Relaxed structures: F-43m GaN(110) on P212121 Rb2S5(001)

6 cells of GaN(110) on 2 of Rb2S5(001), with [1-10] along [100]; the film is strained by +3.2% and +1.1% in the plane and −0.7% along its normal. The learned potential PET-MAD placed the film on the substrate, for up to three pairs of terminations. DFT then relaxed up to 6 Å on each side of the interface, with the rest of the substrate held and the rest of the film rigid, and the same atoms of each slab alone.

The interface (72 Ga, 72 N, 24 Rb and 60 S atoms), relaxed in r2SCAN+rVV10:
228
Lattice="6.5602 0 0 0 13.6381 0 0 0 57.6" pbc="T T F"
S 6.136 2.663 6.926
S 6.136 9.482 6.926
S 2.946 1.645 7.5
Rb 2.837 5.051 7.482
S 2.946 8.464 7.5
Rb 2.837 11.87 7.482
S 4.925 1.186 7.723
S 4.925 8.005 7.723
S 6.139 4.337 8.198
S 6.139 11.156 8.198
S 0.661 3.999 9.902
S 0.661 10.818 9.902
Rb 0.779 0.574 10.065
Rb 0.779 7.393 10.065
Rb 4.062 2.841 10.584
Rb 4.062 9.66 10.584
S 3.905 6.255 10.787
S 3.905 13.073 10.787
S 2.83 5.952 12.508
S 2.83 12.771 12.508
S 1.687 2.273 12.961
S 1.687 9.092 12.961
S 6.284 1.704 13.054
S 6.284 8.524 13.054
Rb 6.059 5.131 13.183
Rb 6.059 11.95 13.183
S 2.916 0.791 13.754
S 2.916 7.61 13.754
S 3.644 4.201 15.662
S 3.644 11.02 15.662
Rb 0.501 1.721 16.233
Rb 0.501 8.54 16.233
S 0.276 5.114 16.363
S 0.276 11.933 16.363
S 4.873 5.682 16.456
S 4.873 12.502 16.456
S 3.73 2.542 16.909
S 3.73 9.361 16.909
S 2.676 2.856 18.633
S 2.676 9.676 18.633
Rb 2.497 6.267 18.827
Rb 2.497 13.086 18.827
Rb 5.777 3.961 19.336
Rb 5.777 10.78 19.336
S 5.956 0.553 19.53
S 5.956 7.372 19.53
S 0.45 0.867 21.254
S 0.45 7.687 21.254
S 1.593 4.546 21.707
S 1.593 11.365 21.707
S 3.556 5.114 21.8
S 3.556 11.934 21.8
Rb 3.781 1.688 21.929
Rb 3.781 8.507 21.929
S 0.364 6.028 22.5
S 0.364 12.847 22.5
S 6.196 2.618 24.408
S 6.196 9.437 24.408
Rb 2.779 5.098 24.979
Rb 2.779 11.917 24.979
S 3.004 1.705 25.109
S 3.004 8.524 25.109
S 4.967 1.137 25.202
S 4.967 7.956 25.202
S 6.11 4.277 25.654
S 6.11 11.096 25.654
S 0.622 3.967 27.383
S 0.569 10.724 27.401
Rb 0.787 0.526 27.558
Rb 0.761 7.335 27.903
Rb 4.119 2.902 28.04
Rb 4.04 9.715 28.057
S 3.881 13.105 28.188
S 3.936 6.298 28.812
S 2.946 12.888 30.006
S 1.826 2.385 30.237
S 1.54 9.639 30.345
S 2.908 6.64 30.579
Rb 6.095 12.275 30.612
S 6.526 1.723 30.742
S 3.226 1.068 31.005
S 3.177 8.667 31.115
Rb 5.831 4.828 31.15
S 6.435 9.22 31.453
N 4.845 2.873 33.347
N 1.565 11.809 33.292
N 4.901 11.806 33.3
Ga 6.505 1.943 33.39
N 1.584 2.869 33.392
N 1.619 7.278 33.44
N 4.89 7.284 33.409
Ga 6.525 10.769 33.402
Ga 3.21 1.943 33.528
Ga 3.23 10.988 33.508
Ga 3.249 6.41 33.633
Ga 6.54 6.497 33.744
N 3.229 0.512 34.849
N 6.506 0.541 34.801
Ga 1.569 13.053 34.788
Ga 4.889 13.05 34.796
Ga 1.59 3.974 34.937
Ga 4.867 3.964 34.93
Ga 1.614 8.536 34.925
Ga 4.869 8.531 34.921
N 3.241 9.619 34.906
N 6.519 9.581 34.945
N 3.237 5.053 34.98
N 6.507 5.054 34.99
Ga 3.232 1.656 36.488
Ga 6.516 1.665 36.46
N 1.595 2.78 36.511
N 4.873 2.776 36.503
N 1.597 7.357 36.531
N 4.869 7.357 36.528
Ga 3.236 10.814 36.497
Ga 6.515 10.802 36.488
N 1.59 11.919 36.457
N 4.878 11.918 36.461
Ga 3.233 6.244 36.557
Ga 6.512 6.249 36.575
N 3.235 0.519 38.069
N 6.515 0.526 38.055
Ga 1.596 3.94 38.071
Ga 4.874 3.939 38.068
N 3.235 5.057 38.089
N 6.514 5.056 38.093
Ga 1.593 8.527 38.081
Ga 4.875 8.527 38.081
N 3.234 9.638 38.064
N 6.514 9.636 38.069
Ga 1.592 13.049 38.053
Ga 4.878 13.049 38.054
Ga 3.235 1.687 39.645
Ga 6.515 1.687 39.645
N 1.595 2.802 39.645
N 4.875 2.802 39.645
Ga 3.235 6.233 39.645
Ga 6.515 6.233 39.645
N 1.595 7.348 39.645
N 4.875 7.348 39.645
Ga 3.235 10.779 39.645
Ga 6.515 10.779 39.645
N 1.595 11.894 39.645
N 4.875 11.894 39.645
N 3.235 0.529 41.224
N 6.515 0.529 41.224
Ga 1.595 3.96 41.224
Ga 4.875 3.96 41.224
N 3.235 5.075 41.224
N 6.515 5.075 41.224
Ga 1.595 8.506 41.224
Ga 4.875 8.506 41.224
N 3.235 9.621 41.224
N 6.515 9.621 41.224
Ga 1.595 13.052 41.224
Ga 4.875 13.052 41.224
Ga 3.235 1.687 42.803
Ga 6.515 1.687 42.803
N 1.595 2.802 42.803
N 4.875 2.802 42.803
Ga 3.235 6.233 42.803
Ga 6.515 6.233 42.803
N 1.595 7.348 42.803
N 4.875 7.348 42.803
Ga 3.235 10.779 42.803
Ga 6.515 10.779 42.803
N 1.595 11.894 42.803
N 4.875 11.894 42.803
N 3.235 0.529 44.382
N 6.515 0.529 44.382
Ga 1.595 3.96 44.382
Ga 4.875 3.96 44.382
N 3.235 5.075 44.382
N 6.515 5.075 44.382
Ga 1.595 8.506 44.382
Ga 4.875 8.506 44.382
N 3.235 9.621 44.382
N 6.515 9.621 44.382
Ga 1.595 13.052 44.382
Ga 4.875 13.052 44.382
Ga 3.235 1.687 45.961
Ga 6.515 1.687 45.961
N 1.595 2.802 45.961
N 4.875 2.802 45.961
Ga 3.235 6.233 45.961
Ga 6.515 6.233 45.961
N 1.595 7.348 45.961
N 4.875 7.348 45.961
Ga 3.235 10.779 45.961
Ga 6.515 10.779 45.961
N 1.595 11.894 45.961
N 4.875 11.894 45.961
N 3.235 0.539 47.54
N 6.515 0.539 47.54
Ga 1.596 3.968 47.514
Ga 4.876 3.968 47.514
N 3.235 5.085 47.54
N 6.515 5.085 47.54
Ga 1.596 8.514 47.514
Ga 4.876 8.514 47.514
N 3.235 9.631 47.54
N 6.515 9.631 47.54
Ga 1.596 13.06 47.514
Ga 4.876 13.06 47.514
N 1.595 2.79 49.124
N 4.875 2.79 49.124
N 1.595 7.336 49.124
N 4.875 7.336 49.124
N 1.595 11.882 49.124
N 4.875 11.882 49.124
Ga 3.236 1.706 49.158
Ga 6.516 1.706 49.158
Ga 3.236 6.252 49.158
Ga 6.516 6.252 49.158
Ga 3.236 10.798 49.158
Ga 6.516 10.798 49.158
Ga 1.599 4.188 50.46
Ga 4.879 4.188 50.46
Ga 1.599 8.734 50.46
Ga 4.879 8.734 50.46
Ga 1.599 13.28 50.46
Ga 4.879 13.28 50.46
N 3.238 0.491 50.669
N 6.518 0.491 50.669
N 3.238 5.037 50.669
N 6.518 5.037 50.669
N 3.238 9.583 50.669
N 6.518 9.583 50.669

The strained slab of F-43m GaN(110) alone (72 Ga and 72 N atoms), relaxed in r2SCAN+rVV10:
144
Lattice="6.5602 0 0 0 13.6381 0 0 0 30.72" pbc="T T F"
N 1.603 2.769 6.705
N 4.883 2.769 6.705
N 1.603 7.315 6.705
N 4.883 7.315 6.705
N 1.603 11.861 6.705
N 4.883 11.861 6.705
Ga 3.243 1.917 6.912
Ga 6.523 1.917 6.912
Ga 3.243 6.463 6.912
Ga 6.523 6.463 6.912
Ga 3.243 11.009 6.912
Ga 6.523 11.009 6.912
Ga 1.602 3.979 8.219
Ga 4.882 3.979 8.219
Ga 1.602 8.525 8.219
Ga 4.882 8.525 8.219
Ga 1.602 13.071 8.219
Ga 4.882 13.071 8.219
N 3.242 0.516 8.253
N 6.522 0.516 8.253
N 3.242 5.062 8.253
N 6.522 5.062 8.253
N 3.242 9.608 8.253
N 6.522 9.608 8.253
N 1.602 2.809 9.84
N 4.882 2.809 9.84
N 1.602 7.356 9.84
N 4.882 7.356 9.84
N 1.602 11.902 9.84
N 4.882 11.902 9.84
Ga 3.242 1.695 9.858
Ga 6.522 1.696 9.858
Ga 3.242 6.242 9.858
Ga 6.522 6.242 9.858
Ga 3.242 10.788 9.858
Ga 6.522 10.788 9.858
N 3.241 0.528 11.417
N 6.521 0.528 11.417
Ga 1.601 3.962 11.41
Ga 4.881 3.962 11.41
N 3.241 5.074 11.417
N 6.521 5.074 11.417
Ga 1.601 8.507 11.41
Ga 4.881 8.507 11.41
N 3.241 9.62 11.417
N 6.521 9.62 11.417
Ga 1.601 13.054 11.41
Ga 4.881 13.054 11.41
Ga 3.241 1.691 12.988
Ga 6.521 1.691 12.988
N 1.6 2.806 12.987
N 4.88 2.806 12.987
Ga 3.241 6.237 12.988
Ga 6.521 6.237 12.988
N 1.6 7.352 12.987
N 4.88 7.352 12.987
Ga 3.241 10.783 12.988
Ga 6.521 10.783 12.988
N 1.6 11.898 12.987
N 4.88 11.898 12.987
N 3.24 0.533 14.566
N 6.521 0.533 14.566
Ga 1.601 3.964 14.567
Ga 4.881 3.964 14.567
N 3.24 5.079 14.566
N 6.521 5.079 14.566
Ga 1.601 8.51 14.567
Ga 4.881 8.51 14.567
N 3.24 9.625 14.566
N 6.521 9.625 14.566
Ga 1.601 13.056 14.567
Ga 4.881 13.056 14.567
Ga 3.241 1.691 16.146
Ga 6.521 1.691 16.146
N 1.6 2.806 16.145
N 4.88 2.806 16.145
Ga 3.241 6.237 16.146
Ga 6.521 6.237 16.146
N 1.6 7.352 16.145
N 4.88 7.352 16.145
Ga 3.241 10.783 16.146
Ga 6.521 10.783 16.146
N 1.6 11.898 16.145
N 4.88 11.898 16.145
N 3.24 0.533 17.725
N 6.521 0.533 17.725
Ga 1.601 3.964 17.725
Ga 4.881 3.964 17.725
N 3.24 5.079 17.725
N 6.521 5.079 17.725
Ga 1.601 8.51 17.725
Ga 4.881 8.51 17.725
N 3.24 9.625 17.725
N 6.521 9.625 17.725
Ga 1.601 13.056 17.725
Ga 4.881 13.056 17.725
Ga 3.241 1.691 19.304
Ga 6.521 1.691 19.304
N 1.6 2.806 19.304
N 4.88 2.806 19.304
Ga 3.241 6.237 19.304
Ga 6.521 6.237 19.304
N 1.6 7.352 19.304
N 4.88 7.352 19.304
Ga 3.241 10.783 19.304
Ga 6.521 10.783 19.304
N 1.6 11.898 19.304
N 4.88 11.898 19.304
N 3.241 0.543 20.883
N 6.521 0.543 20.883
Ga 1.602 3.972 20.857
Ga 4.882 3.972 20.857
N 3.241 5.089 20.883
N 6.521 5.089 20.883
Ga 1.602 8.518 20.857
Ga 4.882 8.518 20.857
N 3.241 9.635 20.883
N 6.521 9.635 20.883
Ga 1.602 13.064 20.857
Ga 4.882 13.064 20.857
Ga 3.242 1.709 22.501
Ga 6.522 1.709 22.501
N 1.601 2.794 22.466
N 4.881 2.794 22.466
Ga 3.242 6.255 22.501
Ga 6.522 6.255 22.501
N 1.601 7.34 22.466
N 4.881 7.34 22.466
Ga 3.242 10.802 22.501
Ga 6.522 10.802 22.501
N 1.601 11.886 22.466
N 4.881 11.886 22.466
Ga 1.604 4.192 23.802
Ga 4.884 4.192 23.802
Ga 1.604 8.738 23.802
Ga 4.884 8.738 23.802
Ga 1.604 13.284 23.802
Ga 4.884 13.284 23.802
N 3.244 0.495 24.012
N 6.524 0.495 24.012
N 3.244 5.041 24.012
N 6.524 5.041 24.012
N 3.244 9.587 24.012
N 6.524 9.587 24.012
